Relaxed point defects in Mg2ZnBN3 (P63/mmc)

Each is one defect in a periodic cell, named by the atoms that it adds and removes. Nearby atoms may have rearranged, and its site needn't be the most stable one. Unless it was free, the lattice is the bulk crystal's, which may come from another functional.

One N vacancy (B18Mg36N53Zn18, charge -3), loosely relaxed in r2SCAN:
125
Lattice="10.3328 0 0 5.1664 8.9485 0 0 0 16.4794" pbc="T T T"
B 6.898 0.003 0.007
B 5.164 2.978 0.016
B 13.773 5.965 0.016
N 1.792 3.02 1.136
N 8.521 3.016 1.14
N 5.153 8.87 1.157
N 3.443 0.003 1.328
N 6.904 0.006 1.339
N 5.156 2.971 1.349
N 6.88 5.962 1.327
N 10.336 5.961 1.327
N 13.764 5.961 1.349
Mg 10.334 2.002 1.769
Mg 6.94 2.019 2.045
Mg 5.163 4.969 2.044
Mg 10.338 7.955 2.042
Mg 3.363 2.011 2.062
Mg 8.621 4.918 2.055
Mg 12.034 4.886 2.07
Mg 6.846 7.989 2.054
Mg 13.834 7.981 2.052
Zn 3.445 0.002 4.116
Zn 6.942 0.022 4.117
Zn 10.464 0.373 4.125
N 3.408 1.997 4.114
N 7.002 2.025 4.114
Zn 11.52 2.699 4.118
Zn 9.012 2.924 4.107
Zn 5.177 2.962 4.115
N 12.049 4.938 4.123
N 5.164 4.969 4.118
N 8.608 4.991 4.119
Zn 6.896 5.975 4.118
Zn 10.338 5.962 4.119
Zn 13.763 5.985 4.121
N 6.9 7.952 4.116
N 10.377 7.98 4.118
N 13.867 8.026 4.121
Mg 3.363 2.01 6.168
Mg 6.944 2.017 6.183
Mg 8.624 4.914 6.18
Mg 12.033 4.885 6.174
Mg 5.164 4.966 6.192
Mg 6.847 7.985 6.181
Mg 10.337 7.956 6.194
Mg 13.834 7.976 6.191
Mg 10.346 1.98 6.465
N 3.441 0.003 6.908
N 6.904 0.005 6.896
N 5.159 2.967 6.884
N 6.884 5.956 6.909
N 10.336 5.962 6.911
N 13.765 5.956 6.891
N 1.793 3.015 7.1
N 8.538 3.003 7.077
N 5.155 8.848 7.098
B 3.445 0.002 8.24
B 6.898 0.004 8.229
B 5.165 2.975 8.217
B 3.442 5.963 8.224
B 6.881 5.96 8.242
B 10.335 5.969 8.243
B 1.781 3.01 8.422
B 8.546 3.002 8.403
B 5.158 8.872 8.423
N 3.445 0.003 9.584
N 6.89 0.001 9.573
N 5.166 2.982 9.562
N 3.444 5.966 9.57
N 6.89 5.968 9.588
N 10.335 5.968 9.588
N 8.606 2.987 9.742
N 1.732 2.988 9.76
N 5.168 8.944 9.761
Mg 5.167 0.997 10.249
Mg 1.739 0.985 10.311
Mg 8.594 0.987 10.308
Mg 3.473 3.992 10.28
Mg 6.863 3.989 10.275
Mg 10.331 3.995 10.306
Mg 5.164 6.929 10.285
Mg 8.609 6.96 10.253
Mg 12.058 6.959 10.251
N 1.739 0.979 12.361
N 5.165 0.995 12.357
N 8.586 0.979 12.359
Zn 1.724 2.982 12.359
Zn 5.166 2.981 12.355
Zn 8.607 2.982 12.364
N 3.457 3.983 12.358
N 6.872 3.981 12.353
N 10.33 3.997 12.356
Zn 3.443 5.965 12.361
Zn 6.889 5.965 12.358
Zn 10.332 5.974 12.356
N 5.163 6.941 12.362
N 8.607 6.957 12.358
N 12.056 6.956 12.359
Zn 5.165 8.943 12.353
Zn 8.619 8.942 12.361
Zn 12.044 8.941 12.358
Mg 1.736 0.984 14.41
Mg 8.596 0.984 14.41
Mg 3.473 3.993 14.435
Mg 6.86 3.99 14.43
Mg 10.333 3.995 14.406
Mg 5.165 6.93 14.439
Mg 5.168 0.996 14.466
Mg 8.61 6.958 14.462
Mg 12.057 6.958 14.467
N 1.731 2.989 14.955
N 8.606 2.988 14.957
N 5.167 8.942 14.971
N 3.447 0.001 15.131
N 6.891 0 15.142
N 3.444 5.965 15.149
N 6.891 5.965 15.128
N 10.335 5.965 15.13
N 5.167 2.982 15.15
B 1.779 3.016 16.293
B 8.541 3.01 16.295
B 5.154 8.878 16.31
B 3.448 0 16.475
B 6.88 5.961 16.474
B 10.336 5.965 16.475

One N vacancy (B18Mg36N53Zn18, charge +1), loosely relaxed in r2SCAN:
125
Lattice="10.3328 0 0 5.1664 8.9485 0 0 0 16.4794" pbc="T T T"
B 0.003 0 0.014
B 1.728 2.984 0.007
B 5.169 2.984 0.005
B 8.611 2.984 0.015
B 3.447 5.966 0.005
B 6.891 5.965 0.006
B 10.335 5.966 0.002
B 8.612 8.948 0.002
B 12.056 8.946 0.001
N 5.171 2.982 1.347
N 3.447 5.966 1.347
N 6.893 5.965 1.347
N 10.337 5.964 1.343
N 8.613 8.947 1.342
N 12.057 8.944 1.342
N 0.005 0 1.358
N 1.73 2.983 1.351
N 8.612 2.983 1.36
Mg 10.34 1.991 1.934
Mg 3.456 1.981 1.999
Mg 6.884 1.977 1.999
Mg 5.17 4.972 2.004
Mg 8.618 4.983 2
Mg 12.058 4.979 2
Mg 6.901 7.951 2.001
Mg 10.334 7.954 2.004
Mg 13.772 7.953 2
N 3.43 1.985 4.115
N 6.905 1.986 4.115
Zn 1.744 2.994 4.118
Zn 5.166 2.988 4.117
Zn 8.568 3.015 4.119
N 5.172 4.966 4.116
N 8.62 4.966 4.114
N 12.05 4.96 4.116
Zn 3.458 5.962 4.117
Zn 6.885 5.97 4.117
Zn 10.335 5.968 4.117
N 10.335 7.946 4.116
N 6.896 7.974 4.115
N 13.769 7.97 4.116
Zn 5.168 8.895 4.118
Zn 8.625 8.946 4.117
Zn 12.041 8.948 4.118
Mg 3.455 1.981 6.231
Mg 6.883 1.975 6.232
Mg 5.168 4.973 6.227
Mg 8.619 4.981 6.23
Mg 12.056 4.977 6.231
Mg 6.899 7.95 6.229
Mg 10.334 7.954 6.227
Mg 13.772 7.952 6.231
Mg 10.339 1.992 6.296
N 0.003 0.001 6.878
N 1.729 2.982 6.885
N 5.17 2.982 6.889
N 8.611 2.981 6.878
N 3.445 5.966 6.889
N 6.893 5.963 6.889
N 10.337 5.964 6.893
N 8.611 8.946 6.893
N 12.057 8.943 6.895
B 0.003 0.001 8.222
B 1.727 2.984 8.229
B 5.169 2.984 8.231
B 8.611 2.983 8.222
B 3.445 5.966 8.231
B 6.891 5.965 8.23
B 10.335 5.966 8.234
B 8.612 8.947 8.234
B 12.057 8.945 8.236
N 0.002 0.001 9.556
N 3.444 0.002 9.569
N 6.892 0 9.571
N 1.724 2.984 9.563
N 5.168 2.986 9.566
N 8.61 2.984 9.556
N 3.445 5.966 9.566
N 6.89 5.965 9.566
N 10.335 5.966 9.569
Mg 1.722 0.995 10.265
Mg 5.167 0.995 10.266
Mg 8.611 0.995 10.263
Mg 3.445 3.978 10.265
Mg 6.887 3.977 10.264
Mg 10.332 3.977 10.264
Mg 5.167 6.958 10.263
Mg 8.611 6.959 10.266
Mg 12.055 6.958 10.267
Zn 6.886 -0.001 12.359
N 1.717 0.992 12.361
N 5.162 0.99 12.36
N 8.609 0.992 12.36
Zn 1.722 2.983 12.358
Zn 5.166 2.98 12.358
Zn 8.608 2.982 12.359
N 3.443 3.975 12.361
N 6.885 3.975 12.36
N 10.329 3.972 12.36
Zn 6.887 5.965 12.36
Zn 10.332 5.964 12.358
Zn 13.774 5.964 12.359
N 5.162 6.957 12.36
N 8.607 6.956 12.36
N 12.051 6.958 12.36
Zn 5.165 8.946 12.359
Zn 8.608 8.946 12.359
Mg 1.722 0.993 14.456
Mg 5.165 0.995 14.455
Mg 8.61 0.994 14.458
Mg 3.445 3.978 14.456
Mg 6.886 3.978 14.457
Mg 10.331 3.978 14.456
Mg 5.166 6.958 14.458
Mg 8.609 6.959 14.455
Mg 12.055 6.958 14.455
N 3.443 0.001 15.146
N 6.89 0 15.145
N 5.167 2.985 15.149
N 3.445 5.966 15.149
N 6.888 5.965 15.15
N 10.333 5.966 15.146
N 0.001 0 15.159
N 1.723 2.984 15.153
N 8.609 2.984 15.16

One N vacancy (B18Mg36N53Zn18, charge -1), relaxed in r2SCAN:
125
Lattice="10.3328 0 0 5.1664 8.9485 0 0 0 16.4794" pbc="T T T"
B 6.9 0.001 0.008
B 5.16 2.993 0.004
B 6.879 5.977 0.004
B 10.338 5.967 0.005
B 13.767 5.981 0.024
B 8.607 8.947 0.002
N 8.463 3.073 1.104
N 1.763 3.019 1.216
N 3.435 0.003 1.337
N 6.903 0.006 1.344
N 10.332 0.058 1.315
N 5.144 2.991 1.34
N 6.865 5.997 1.34
N 10.335 5.97 1.341
N 13.764 5.994 1.361
Mg 10.259 2.123 1.762
Mg 3.408 2.007 2.014
Mg 6.906 2.016 1.999
Mg 5.155 4.984 2.033
Mg 8.601 4.962 2.015
Mg 10.336 7.964 2.029
Mg 12.043 4.936 2.056
Mg 6.851 7.988 2.061
Mg 13.825 8.001 2.074
Zn 8.893 2.914 3.923
Zn 6.919 0.01 4.119
N 3.369 1.999 4.087
N 6.969 2.014 4.086
Zn 11.749 2.823 4.101
Zn 5.166 2.966 4.098
N 12.031 4.91 4.147
N 5.16 4.961 4.118
N 8.614 4.955 4.109
Zn 6.893 5.966 4.121
Zn 10.327 5.964 4.116
Zn 13.766 5.966 4.139
N 6.875 7.96 4.133
N 10.355 7.969 4.117
N 13.835 7.992 4.148
Zn 8.602 8.943 4.119
Zn 10.398 0.254 4.336
Mg 3.4 1.994 6.175
Mg 6.956 2.002 6.163
Mg 8.623 4.922 6.181
Mg 12.049 4.929 6.218
Mg 5.171 4.951 6.203
Mg 6.875 7.946 6.227
Mg 13.811 7.95 6.24
Mg 10.341 7.953 6.206
Mg 10.391 1.831 6.476
N 3.448 0 6.895
N 6.901 0.006 6.891
N 5.181 2.95 6.87
N 8.655 2.954 6.928
N 3.439 5.932 6.897
N 6.904 5.922 6.897
N 10.331 5.957 6.9
N 1.753 2.989 6.996
N 5.171 8.748 7.158
B 3.448 0.004 8.23
B 6.895 0.009 8.227
B 5.174 2.962 8.207
B 6.892 5.948 8.232
B 3.45 5.951 8.232
B 10.331 5.965 8.235
B 1.756 2.998 8.328
B 8.622 2.978 8.261
B 5.169 8.829 8.481
N 5.169 2.979 9.548
N 3.445 0.004 9.571
N 6.891 0.005 9.567
N 8.609 2.986 9.599
N 3.451 5.965 9.573
N 6.89 5.966 9.573
N 10.335 5.972 9.575
N 1.731 2.986 9.664
N 0.005 0.001 9.811
Mg 1.755 1.002 10.313
Mg 5.166 0.994 10.253
Mg 8.583 1.013 10.3
Mg 3.464 3.983 10.269
Mg 6.887 3.976 10.252
Mg 10.325 3.982 10.272
Mg 5.168 6.914 10.307
Mg 8.607 6.964 10.256
Mg 12.062 6.962 10.255
Zn 5.165 2.978 12.342
N 6.874 3.98 12.331
N 10.334 3.986 12.335
Zn 10.332 5.969 12.34
Zn 5.165 8.944 12.301
N 1.732 0.989 12.377
N 5.165 0.992 12.356
N 8.595 0.986 12.36
Zn 1.726 2.984 12.361
Zn 8.608 2.984 12.405
N 3.453 3.981 12.353
Zn 6.891 5.966 12.359
Zn 13.773 5.966 12.371
N 5.164 6.943 12.387
N 8.609 6.958 12.357
N 12.052 6.957 12.359
Zn 8.614 8.946 12.374
Zn 12.05 8.945 12.359
Mg 1.72 0.981 14.439
Mg 8.615 0.963 14.42
Mg 3.464 3.992 14.438
Mg 6.854 3.999 14.411
Mg 10.349 4.002 14.401
Mg 5.17 0.999 14.46
Mg 5.165 6.96 14.464
Mg 8.613 6.956 14.459
Mg 12.054 6.959 14.462
N 8.613 2.988 14.927
N 1.729 2.99 15.029
N 3.449 -0.001 15.141
N 6.892 0 15.148
N 5.169 2.989 15.143
N 6.891 5.967 15.143
N 10.337 5.965 15.144
N 5.169 8.946 15.123
N 13.775 5.97 15.162
B 8.52 3.038 16.259
B 1.763 3.011 16.365
B 10.335 0.015 16.46

One N vacancy (B18Mg36N53Zn18, charge -2, atomic moments summing to 0.5 μB), loosely relaxed in r2SCAN:
125
Lattice="10.3328 0 0 5.1664 8.9485 0 0 0 16.4794" pbc="T T T"
B 3.444 0 0.002
B 6.896 0 0.011
B 5.165 2.981 0.017
B 6.884 5.963 0.005
B 10.338 5.963 0.003
B 13.771 5.966 0.024
N 8.513 3.025 1.136
N 1.788 3.013 1.155
N 5.16 8.901 1.201
N 3.44 0.001 1.336
N 6.9 0.001 1.345
N 6.881 5.965 1.339
N 10.337 5.958 1.337
N 5.159 2.974 1.351
N 13.764 5.966 1.359
Mg 10.319 2.03 1.762
Mg 3.382 2.011 2.042
Mg 6.936 2.014 2.032
Mg 8.619 4.922 2.042
Mg 5.162 4.97 2.042
Mg 10.335 7.953 2.039
Mg 12.038 4.893 2.065
Mg 6.85 7.982 2.055
Mg 13.829 7.984 2.056
Zn 8.993 2.886 4.033
Zn 3.44 0 4.117
Zn 6.927 0.015 4.118
N 3.383 1.999 4.105
N 6.989 2.019 4.108
Zn 11.591 2.739 4.113
Zn 5.17 2.965 4.111
N 12.039 4.924 4.132
N 5.171 4.972 4.119
N 8.616 4.958 4.116
Zn 6.907 5.976 4.118
Zn 10.333 5.962 4.119
Zn 13.765 5.976 4.126
N 6.879 7.966 4.122
N 10.366 7.975 4.119
N 13.853 8.015 4.129
Zn 10.424 0.362 4.209
Mg 3.368 2.011 6.173
Mg 6.946 2.014 6.18
Mg 8.618 4.92 6.182
Mg 12.043 4.905 6.193
Mg 5.165 4.964 6.195
Mg 6.851 7.981 6.196
Mg 10.334 7.954 6.199
Mg 13.825 7.976 6.206
Mg 10.359 1.95 6.474
N 3.441 0.005 6.899
N 6.897 0.006 6.89
N 5.163 2.965 6.874
N 6.886 5.955 6.896
N 10.332 5.959 6.902
N 13.769 5.957 6.888
N 8.567 2.997 7.036
N 1.781 3.017 7.077
N 5.158 8.835 7.105
B 3.445 0.005 8.232
B 6.893 0.005 8.224
B 5.165 2.973 8.208
B 3.444 5.963 8.222
B 6.884 5.962 8.23
B 10.333 5.964 8.236
B 1.773 3.014 8.402
B 8.571 3 8.364
B 5.16 8.865 8.43
N 3.448 0.002 9.575
N 6.888 0.001 9.567
N 5.168 2.983 9.552
N 3.447 5.965 9.565
N 6.89 5.966 9.574
N 10.335 5.97 9.578
N 1.729 2.988 9.739
N 8.611 2.987 9.702
N 5.169 8.945 9.765
Mg 5.167 0.998 10.249
Mg 1.744 0.987 10.31
Mg 8.59 0.991 10.304
Mg 3.471 3.99 10.278
Mg 6.869 3.986 10.269
Mg 10.33 3.995 10.3
Mg 5.166 6.927 10.289
Mg 8.608 6.96 10.252
Mg 12.06 6.959 10.251
N 6.866 3.985 12.347
Zn 5.165 8.937 12.347
N 1.732 0.984 12.362
N 5.165 0.988 12.357
N 8.596 0.985 12.358
Zn 1.729 2.986 12.359
Zn 5.166 2.975 12.354
Zn 8.602 2.986 12.368
N 3.462 3.986 12.357
N 10.33 3.988 12.352
Zn 6.894 5.968 12.357
Zn 10.333 5.966 12.354
Zn 13.77 5.968 12.361
N 5.163 6.934 12.368
N 8.614 6.96 12.358
N 12.049 6.96 12.358
Zn 8.612 8.946 12.361
Zn 12.052 8.946 12.358
Mg 1.736 0.981 14.414
Mg 8.597 0.978 14.411
Mg 3.47 3.992 14.436
Mg 6.861 3.992 14.426
Mg 10.336 4 14.404
Mg 5.165 6.939 14.445
Mg 5.169 0.999 14.464
Mg 8.609 6.957 14.463
Mg 12.059 6.957 14.465
N 1.729 2.987 14.972
N 8.609 2.987 14.955
N 5.169 8.947 15.015
N 3.449 0 15.139
N 6.889 5.966 15.141
N 10.336 5.968 15.14
N 12.055 8.948 15.148
N 5.168 2.985 15.153
N 3.445 5.967 15.16
B 1.778 3.009 16.309
B 8.538 3.015 16.29
B 5.163 8.904 16.353

One Mg vacancy (B18Mg35N54Zn18, charge -2), loosely relaxed in r2SCAN:
125
Lattice="10.3328 0 0 5.1664 8.9485 0 0 0 16.4794" pbc="T T T"
B 5.166 2.981 0.007
B 6.893 5.97 0.005
B 13.774 5.97 0.008
N 5.169 2.974 1.338
N 1.917 3.093 1.28
N 8.425 3.094 1.287
N 6.898 5.97 1.336
N 10.334 5.986 1.326
N 13.771 5.971 1.339
N 5.17 8.73 1.288
N 8.629 8.939 1.326
N 12.04 8.939 1.325
Mg 3.434 1.993 1.998
Mg 6.905 1.993 1.997
Mg 5.169 4.974 2.003
Mg 8.617 4.961 2
Mg 12.054 4.959 1.998
Mg 6.882 7.964 1.999
Mg 10.335 7.956 2.021
Mg 13.789 7.965 1.998
Zn 10.334 0.128 3.941
Zn 8.722 2.922 3.945
Zn 11.954 2.923 3.952
Zn 3.438 0.007 4.097
Zn 6.9 0.008 4.097
N 3.437 1.997 4.094
N 6.906 1.998 4.093
Zn 5.17 2.975 4.065
N 5.171 4.975 4.099
N 8.617 4.962 4.097
N 12.058 4.96 4.094
Zn 6.899 5.974 4.067
Zn 10.336 5.957 4.096
Zn 13.771 5.973 4.066
N 6.883 7.968 4.096
N 10.338 7.958 4.112
N 13.791 7.966 4.094
N 10.34 1.993 4.376
Mg 3.42 2.01 6.17
Mg 6.917 2.009 6.17
Mg 8.608 4.939 6.171
Mg 12.061 4.941 6.17
Mg 5.167 4.973 6.177
Mg 6.859 7.971 6.17
Mg 10.333 7.955 6.193
Mg 13.808 7.97 6.17
Mg 10.334 1.989 6.345
N 3.434 0.007 6.894
N 6.896 0.005 6.893
N 5.167 2.983 6.893
N 3.445 5.967 6.894
N 6.888 5.966 6.893
N 10.333 5.954 6.894
N 1.752 3.001 6.977
N 8.581 3 6.979
N 5.166 8.915 6.98
B 3.435 0.009 8.23
B 6.897 0.007 8.229
B 5.167 2.986 8.228
B 3.447 5.968 8.229
B 6.887 5.967 8.228
B 10.333 5.956 8.229
B 1.746 2.999 8.307
B 8.587 2.998 8.309
B 5.166 8.924 8.309
N 0 0 9.649
N 3.441 0.007 9.571
N 6.891 0.005 9.571
N 1.725 2.989 9.646
N 5.167 2.989 9.57
N 8.607 2.989 9.648
N 3.447 5.968 9.571
N 6.886 5.968 9.57
N 10.333 5.964 9.571
Mg 1.723 0.996 10.301
Mg 5.165 0.998 10.264
Mg 8.606 0.995 10.3
Mg 3.451 3.984 10.286
Mg 6.879 3.984 10.287
Mg 10.332 3.982 10.301
Mg 5.166 6.954 10.287
Mg 8.609 6.962 10.263
Mg 12.054 6.962 10.263
Zn 3.441 0 12.392
Zn 6.889 -0.001 12.394
Zn 10.331 0 12.406
N 1.723 0.989 12.379
N 5.163 0.994 12.363
N 8.602 0.99 12.379
Zn 5.165 2.985 12.388
Zn 8.609 2.983 12.408
Zn 12.053 2.981 12.411
N 3.445 3.978 12.374
N 6.879 3.978 12.375
N 10.329 3.981 12.379
Zn 3.446 5.963 12.391
Zn 6.885 5.963 12.392
Zn 10.331 5.963 12.39
N 5.164 6.953 12.375
N 8.605 6.957 12.362
N 12.054 6.956 12.362
Mg 1.701 1.006 14.489
Mg 5.164 1.002 14.471
Mg 8.626 1.007 14.489
Mg 3.432 3.974 14.484
Mg 6.896 3.973 14.485
Mg 10.33 3.959 14.489
Mg 5.164 6.976 14.486
Mg 8.604 6.961 14.47
Mg 12.057 6.959 14.471
N 3.445 0.002 15.132
N 6.883 0.001 15.131
N 10.331 0.012 15.105
N 5.164 2.987 15.143
N 8.614 2.983 15.103
N 12.047 2.982 15.097
N 6.888 5.969 15.142
N 10.331 5.973 15.132
N 13.776 5.969 15.144
B 1.78 3.017 16.457
B 8.554 3.018 16.463
B 10.332 5.976 16.473
B 5.167 8.887 16.465
B 8.617 8.947 16.473
B 12.047 8.946 16.472

One Mg vacancy (B18Mg35N54Zn18, charge -1, atomic moments summing to 0.8 μB), loosely relaxed in r2SCAN:
125
Lattice="10.3328 0 0 5.1664 8.9485 0 0 0 16.4794" pbc="T T T"
B 5.169 2.977 0.002
B 13.771 5.973 0.001
B 1.761 3.008 0.059
B 8.575 3.009 0.061
B 5.17 8.908 0.06
N 5.168 2.972 1.337
N 6.894 5.969 1.329
N 10.333 5.995 1.322
N 13.768 5.973 1.335
N 8.634 8.935 1.322
N 12.037 8.939 1.324
N 1.88 3.076 1.371
N 8.454 3.081 1.373
N 5.172 8.765 1.372
Mg 3.451 1.978 1.982
Mg 6.889 1.982 1.984
Mg 5.166 4.973 1.983
Mg 8.615 4.99 1.983
Mg 12.049 4.985 1.983
Mg 6.905 7.95 1.983
Mg 10.337 7.958 2.006
Mg 13.771 7.958 1.984
Zn 10.364 0.126 3.846
Zn 11.95 2.932 3.835
Zn 8.741 2.953 3.844
Zn 3.444 0.009 4.107
Zn 6.905 0.013 4.108
N 3.421 1.986 4.091
N 6.898 1.99 4.091
Zn 5.17 2.979 4.077
N 5.158 4.963 4.093
N 8.606 4.965 4.09
N 12.044 4.958 4.091
Zn 6.896 5.973 4.077
Zn 10.337 5.961 4.106
Zn 13.778 5.973 4.078
N 6.883 7.957 4.089
N 10.332 7.952 4.111
N 13.778 7.961 4.091
N 10.323 1.98 4.333
Mg 3.408 2.011 6.184
Mg 6.921 2.012 6.186
Mg 8.607 4.931 6.182
Mg 12.056 4.929 6.183
Mg 5.165 4.972 6.194
Mg 6.852 7.97 6.182
Mg 10.332 7.955 6.216
Mg 13.814 7.971 6.186
Mg 10.328 1.985 6.325
N 3.43 0.006 6.881
N 6.898 0.005 6.881
N 5.163 2.981 6.879
N 6.886 5.963 6.879
N 10.331 5.951 6.88
N 13.773 5.963 6.879
N 1.736 2.991 6.964
N 8.588 2.994 6.968
N 5.165 8.922 6.969
B 3.432 0.009 8.22
B 6.9 0.008 8.221
B 5.166 2.987 8.218
B 3.445 5.965 8.219
B 6.886 5.965 8.218
B 10.333 5.954 8.219
B 1.736 2.993 8.298
B 8.594 2.995 8.301
B 5.167 8.93 8.302
N 0.002 0.004 9.64
N 3.441 0.007 9.56
N 6.894 0.007 9.56
N 1.724 2.989 9.636
N 5.168 2.993 9.558
N 8.611 2.989 9.639
N 3.45 5.967 9.559
N 6.885 5.968 9.558
N 10.335 5.965 9.559
Mg 1.728 0.995 10.299
Mg 5.166 0.999 10.258
Mg 8.605 0.995 10.299
Mg 3.451 3.984 10.282
Mg 6.881 3.986 10.282
Mg 10.333 3.987 10.299
Mg 5.167 6.954 10.282
Mg 8.609 6.961 10.257
Mg 12.057 6.961 10.257
Zn 3.441 0.002 12.393
Zn 6.891 0.001 12.393
Zn 10.332 0 12.385
N 1.72 0.992 12.392
N 5.164 0.993 12.358
N 8.606 0.993 12.393
Zn 1.721 2.982 12.386
Zn 5.165 2.984 12.396
Zn 8.611 2.983 12.385
N 3.443 3.977 12.378
N 6.883 3.975 12.378
N 10.331 3.977 12.392
Zn 3.446 5.964 12.396
Zn 6.886 5.963 12.397
Zn 10.331 5.962 12.393
N 5.164 6.956 12.378
N 8.607 6.959 12.356
N 12.052 6.957 12.357
Mg 1.695 1.013 14.51
Mg 5.167 1 14.46
Mg 8.639 1.013 14.511
Mg 10.333 3.948 14.51
Mg 3.426 3.969 14.492
Mg 6.909 3.968 14.491
Mg 5.166 6.987 14.491
Mg 8.61 6.962 14.458
Mg 12.057 6.962 14.46
N 3.45 0.001 15.128
N 6.885 0.001 15.13
N 5.169 2.982 15.142
N 6.894 5.973 15.135
N 10.335 5.975 15.128
N 13.774 5.973 15.141
N 10.334 0.011 15.181
N 8.618 2.984 15.181
N 12.052 2.984 15.179
B 6.894 5.971 16.474
B 10.334 5.984 16.465
B 8.624 8.943 16.465
B 12.045 8.945 16.468

One B vacancy (B17Mg36N54Zn18, charge -3), relaxed in r2SCAN:
125
Lattice="10.3328 0 0 5.1664 8.9485 0 0 0 16.4794" pbc="T T T"
B 3.468 0.001 -0.001
B 6.865 0 0
B 1.735 3.003 -0.001
B 5.167 2.983 0.011
B 8.598 3.005 0
B 6.902 5.944 0
B 13.764 5.946 0
N 5.165 2.982 1.347
N 8.596 3.012 1.336
N 12.067 3.012 1.335
N 6.907 5.939 1.336
N 13.755 5.938 1.336
N 10.331 5.964 1.327
N 8.643 8.944 1.335
N 12.019 8.943 1.336
N 5.165 8.947 1.77
Mg 10.334 1.926 1.963
Mg 3.419 1.974 2.01
Mg 6.915 1.973 2.01
Mg 5.166 5.003 2.01
Mg 8.613 4.973 2.022
Mg 12.051 4.973 2.023
Mg 10.332 7.949 2.023
Mg 6.835 7.987 1.964
Mg 13.83 7.985 1.967
Zn 0.005 0.005 3.81
N 3.451 1.993 4.105
N 6.888 1.991 4.106
Zn 5.168 2.985 4.072
Zn 8.628 2.978 4.09
Zn 12.041 2.98 4.093
N 5.168 4.972 4.105
N 8.612 4.973 4.112
N 12.057 4.973 4.114
Zn 6.894 5.985 4.09
Zn 10.333 5.966 4.109
Zn 13.772 5.985 4.093
N 10.335 7.956 4.115
Zn 8.601 8.938 4.093
Zn 12.067 8.936 4.093
N 10.337 2.049 4.157
N 6.942 7.93 4.156
N 13.732 7.93 4.154
Mg 3.441 1.987 6.188
Mg 6.891 1.986 6.188
Mg 10.333 1.961 6.182
Mg 5.165 4.975 6.188
Mg 8.604 4.968 6.193
Mg 12.059 4.968 6.194
Mg 6.865 7.968 6.182
Mg 10.332 7.959 6.194
Mg 13.799 7.968 6.181
N 3.446 0.007 6.903
N 6.882 0.006 6.903
N 1.729 2.98 6.903
N 5.165 2.982 6.898
N 8.6 2.98 6.903
N 3.447 5.957 6.903
N 6.881 5.958 6.903
N 10.33 5.963 6.904
N 15.496 8.946 6.907
B 0 0 8.239
B 3.448 0.001 8.239
B 6.885 0 8.239
B 1.724 2.986 8.239
B 5.167 2.984 8.236
B 8.609 2.985 8.239
B 3.442 5.964 8.239
B 6.89 5.964 8.239
B 10.332 5.965 8.242
N 0.003 0.003 9.571
N 5.17 2.986 9.573
N 8.618 2.991 9.575
N 12.053 2.992 9.575
N 6.899 5.969 9.575
N 10.335 5.967 9.58
N 13.77 5.969 9.575
N 8.617 8.943 9.575
N 12.054 8.942 9.575
Mg 1.7 0.981 10.297
Mg 5.168 0.99 10.284
Mg 8.635 0.981 10.297
Mg 3.441 3.981 10.284
Mg 6.896 3.982 10.286
Mg 10.334 3.974 10.29
Mg 5.167 6.989 10.296
Mg 8.608 6.963 10.29
Mg 12.058 6.962 10.29
N 1.767 1.019 12.325
N 8.557 1.019 12.323
N 5.162 6.899 12.322
Zn 3.431 0.013 12.385
Zn 6.898 0.011 12.385
N 5.164 0.993 12.364
Zn 1.727 2.964 12.386
Zn 5.167 2.983 12.369
Zn 8.606 2.964 12.388
N 3.442 3.975 12.364
N 6.887 3.976 12.366
N 10.331 3.977 12.373
Zn 3.458 5.968 12.385
Zn 6.871 5.97 12.388
Zn 10.331 5.964 12.407
N 8.611 6.957 12.373
N 12.049 6.956 12.373
Zn 15.494 8.944 12.669
Mg 1.669 0.964 14.512
Mg 5.167 0.999 14.456
Mg 8.664 0.963 14.515
Mg 10.333 3.947 14.468
Mg 3.449 3.976 14.456
Mg 6.886 3.976 14.457
Mg 5.166 7.022 14.516
Mg 8.585 6.976 14.469
Mg 12.08 6.975 14.469
N 0.002 0.002 14.708
N 3.48 0.006 15.144
N 6.856 0.005 15.144
N 1.745 3.011 15.143
N 8.592 3.011 15.144
N 3.432 5.936 15.144
N 6.903 5.937 15.144
N 10.334 5.967 15.132
N 5.168 2.984 15.152
B 10.332 5.965 16.469
